Relaxed crystal structures

U2RhGa3 (P63/mmc), relaxed in r2SCAN:
{"group": "P6_3/mmc", "cell": {"a": 5.604, "c": 8.087}, "sites": [["U", "4f", "1/3", "2/3", 0.0875], ["Rh", "2a", 0, 0, 0], ["Ga", "6h", 0.8332, 0.6664, 0.25]]}

U2RhGa3 (Cm), relaxed in r2SCAN:
{"group": "Cm", "cell": {"a": 10.525, "b": 4.442, "c": 6.95, "beta": 133.17}, "sites": [["U", "2a", 0.538, 0, 0.288], ["U", "2a", 0.45, 0, 0.7212], ["Rh", "2a", 0.1583, 0, 0.1439], ["Ga", "2a", 0.1583, 0, 0.7384], ["Ga", "2a", 0.8315, 0, 0.285], ["Ga", "2a", 0.8314, 0, 0.8898]]}

Ti5VFe4 (P4/mmm), relaxed in r2SCAN:
{"group": "P4/mmm", "cell": {"a": 2.965, "c": 15.108}, "sites": [["Ti", "1a", 0, 0, 0], ["Ti", "2g", 0, 0, 0.1937], ["Ti", "2g", 0, 0, 0.3873], ["V", "1d", 0.5, 0.5, 0.5], ["Fe", "2h", 0.5, 0.5, 0.0969], ["Fe", "2h", 0.5, 0.5, 0.2909]]}
